Relaxed crystal structures

Zr63Os (Im-3m), relaxed in r2SCAN:
{"group": "Im-3m", "cell": {"a": 14.342}, "sites": [["Zr", "6b", 0, 0.5, 0.5], ["Zr", "8c", 0.25, 0.25, 0.25], ["Zr", "12d", 0.25, 0, 0.5], ["Zr", "12e", 0.2644, 0, 0], ["Zr", "16f", 0.1121, 0.1121, 0.1121], ["Zr", "24h", 0, 0.2391, 0.2391], ["Zr", "48k", 0.1331, 0.1331, 0.3813], ["Os", "2a", 0, 0, 0]]}

Zr (Im-3m), no spin, relaxed in r2SCAN:
{"group": "Im-3m", "cell": {"a": 14.35}, "sites": [["Zr", "6b", 0, 0.5, 0.5], ["Zr", "8c", 0.25, 0.25, 0.25], ["Zr", "12d", 0.25, 0, 0.5], ["Zr", "12e", 0.2615, 0, 0], ["Zr", "16f", 0.1187, 0.1187, 0.1187], ["Zr", "24h", 0, 0.2417, 0.2417], ["Zr", "48k", 0.1325, 0.1325, 0.38], ["Zr", "2a", 0, 0, 0]]}

CaZr63 (Im-3m), relaxed in r2SCAN:
{"group": "Im-3m", "cell": {"a": 14.406}, "sites": [["Ca", "2a", 0, 0, 0], ["Zr", "6b", 0, 0.5, 0.5], ["Zr", "8c", 0.25, 0.25, 0.25], ["Zr", "12d", 0.25, 0, 0.5], ["Zr", "12e", 0.213, 0, 0], ["Zr", "16f", 0.1378, 0.1378, 0.1378], ["Zr", "24h", 0, 0.2626, 0.2626], ["Zr", "48k", 0.1137, 0.1137, 0.3627]]}

BaZr63 (Im-3m), no spin, relaxed in r2SCAN:
{"group": "Im-3m", "cell": {"a": 14.416}, "sites": [["Ba", "2a", 0, 0, 0], ["Zr", "6b", 0, 0.5, 0.5], ["Zr", "8c", 0.25, 0.25, 0.25], ["Zr", "12d", 0.25, 0, 0.5], ["Zr", "12e", 0.2244, 0, 0], ["Zr", "16f", 0.138, 0.138, 0.138], ["Zr", "24h", 0, 0.2615, 0.2615], ["Zr", "48k", 0.1152, 0.1152, 0.3644]]}

MgZr63 (Im-3m), relaxed in r2SCAN:
{"group": "Im-3m", "cell": {"a": 14.356}, "sites": [["Mg", "2a", 0, 0, 0], ["Zr", "6b", 0, 0.5, 0.5], ["Zr", "8c", 0.25, 0.25, 0.25], ["Zr", "12d", 0.25, 0, 0.5], ["Zr", "12e", 0.2647, 0, 0], ["Zr", "16f", 0.1164, 0.1164, 0.1164], ["Zr", "24h", 0, 0.2403, 0.2403], ["Zr", "48k", 0.133, 0.133, 0.3804]]}

Zr63Ni (Im-3m), no spin, relaxed in r2SCAN:
{"group": "Im-3m", "cell": {"a": 14.328}, "sites": [["Zr", "6b", 0, 0.5, 0.5], ["Zr", "8c", 0.25, 0.25, 0.25], ["Zr", "12d", 0.25, 0, 0.5], ["Zr", "12e", 0.2666, 0, 0], ["Zr", "16f", 0.1102, 0.1102, 0.1102], ["Zr", "24h", 0, 0.2381, 0.2381], ["Zr", "48k", 0.1339, 0.1339, 0.3811], ["Ni", "2a", 0, 0, 0]]}

Zr63Ga (Im-3m), no spin, relaxed in r2SCAN:
{"group": "Im-3m", "cell": {"a": 14.339}, "sites": [["Zr", "6b", 0, 0.5, 0.5], ["Zr", "8c", 0.25, 0.25, 0.25], ["Zr", "12d", 0.25, 0, 0.5], ["Zr", "12e", 0.2657, 0, 0], ["Zr", "16f", 0.1143, 0.1143, 0.1143], ["Zr", "24h", 0, 0.2398, 0.2398], ["Zr", "48k", 0.1333, 0.1333, 0.3805], ["Ga", "2a", 0, 0, 0]]}

MgZr63 (Im-3m), relaxed in PBEsol:
{"group": "Im-3m", "cell": {"a": 14.14}, "sites": [["Mg", "2a", 0, 0, 0], ["Zr", "6b", 0, 0.5, 0.5], ["Zr", "8c", 0.25, 0.25, 0.25], ["Zr", "12d", 0.25, 0, 0.5], ["Zr", "12e", 0.2137, 0, 0], ["Zr", "16f", 0.1358, 0.1358, 0.1358], ["Zr", "24h", 0, 0.2601, 0.2601], ["Zr", "48k", 0.1155, 0.1155, 0.364]]}

NaZr63 (Im-3m), relaxed in MS2:
{"group": "Im-3m", "cell": {"a": 14.276}, "sites": [["Na", "2a", 0, 0, 0], ["Zr", "6b", 0, 0.5, 0.5], ["Zr", "8c", 0.25, 0.25, 0.25], ["Zr", "12d", 0.25, 0, 0.5], ["Zr", "12e", 0.266, 0, 0], ["Zr", "16f", 0.1172, 0.1172, 0.1172], ["Zr", "24h", 0, 0.2409, 0.2409], ["Zr", "48k", 0.1325, 0.1325, 0.3799]]}

Zr63Cu (Im-3m), relaxed in r2SCAN:
{"group": "Im-3m", "cell": {"a": 14.337}, "sites": [["Zr", "6b", 0, 0.5, 0.5], ["Zr", "8c", 0.25, 0.25, 0.25], ["Zr", "12d", 0.25, 0, 0.5], ["Zr", "12e", 0.2666, 0, 0], ["Zr", "16f", 0.1114, 0.1114, 0.1114], ["Zr", "24h", 0, 0.2384, 0.2384], ["Zr", "48k", 0.1336, 0.1336, 0.3811], ["Cu", "2a", 0, 0, 0]]}

LiZr63 (Im-3m), relaxed in r2SCAN:
{"group": "Im-3m", "cell": {"a": 14.34}, "sites": [["Li", "2a", 0, 0, 0], ["Zr", "6b", 0, 0.5, 0.5], ["Zr", "8c", 0.25, 0.25, 0.25], ["Zr", "12d", 0.25, 0, 0.5], ["Zr", "12e", 0.2653, 0, 0], ["Zr", "16f", 0.1125, 0.1125, 0.1125], ["Zr", "24h", 0, 0.2388, 0.2388], ["Zr", "48k", 0.1335, 0.1335, 0.381]]}

Zr63Ru (Im-3m), relaxed in r2SCAN:
{"group": "Im-3m", "cell": {"a": 14.34}, "sites": [["Zr", "6b", 0, 0.5, 0.5], ["Zr", "8c", 0.25, 0.25, 0.25], ["Zr", "12d", 0.25, 0, 0.5], ["Zr", "12e", 0.2644, 0, 0], ["Zr", "16f", 0.1119, 0.1119, 0.1119], ["Zr", "24h", 0, 0.2389, 0.2389], ["Zr", "48k", 0.1331, 0.1331, 0.3813], ["Ru", "2a", 0, 0, 0]]}

SrZr63 (Im-3m), relaxed in r2SCAN:
{"group": "Im-3m", "cell": {"a": 14.423}, "sites": [["Sr", "2a", 0, 0, 0], ["Zr", "6b", 0, 0.5, 0.5], ["Zr", "8c", 0.25, 0.25, 0.25], ["Zr", "12d", 0.25, 0, 0.5], ["Zr", "12e", 0.2174, 0, 0], ["Zr", "16f", 0.1387, 0.1387, 0.1387], ["Zr", "24h", 0, 0.2626, 0.2626], ["Zr", "48k", 0.1141, 0.1141, 0.3634]]}

Zr63Zn (Im-3m), relaxed in r2SCAN:
{"group": "Im-3m", "cell": {"a": 14.342}, "sites": [["Zr", "6b", 0, 0.5, 0.5], ["Zr", "8c", 0.25, 0.25, 0.25], ["Zr", "12d", 0.25, 0, 0.5], ["Zr", "12e", 0.2661, 0, 0], ["Zr", "16f", 0.1131, 0.1131, 0.1131], ["Zr", "24h", 0, 0.2392, 0.2392], ["Zr", "48k", 0.1334, 0.1334, 0.3808], ["Zn", "2a", 0, 0, 0]]}
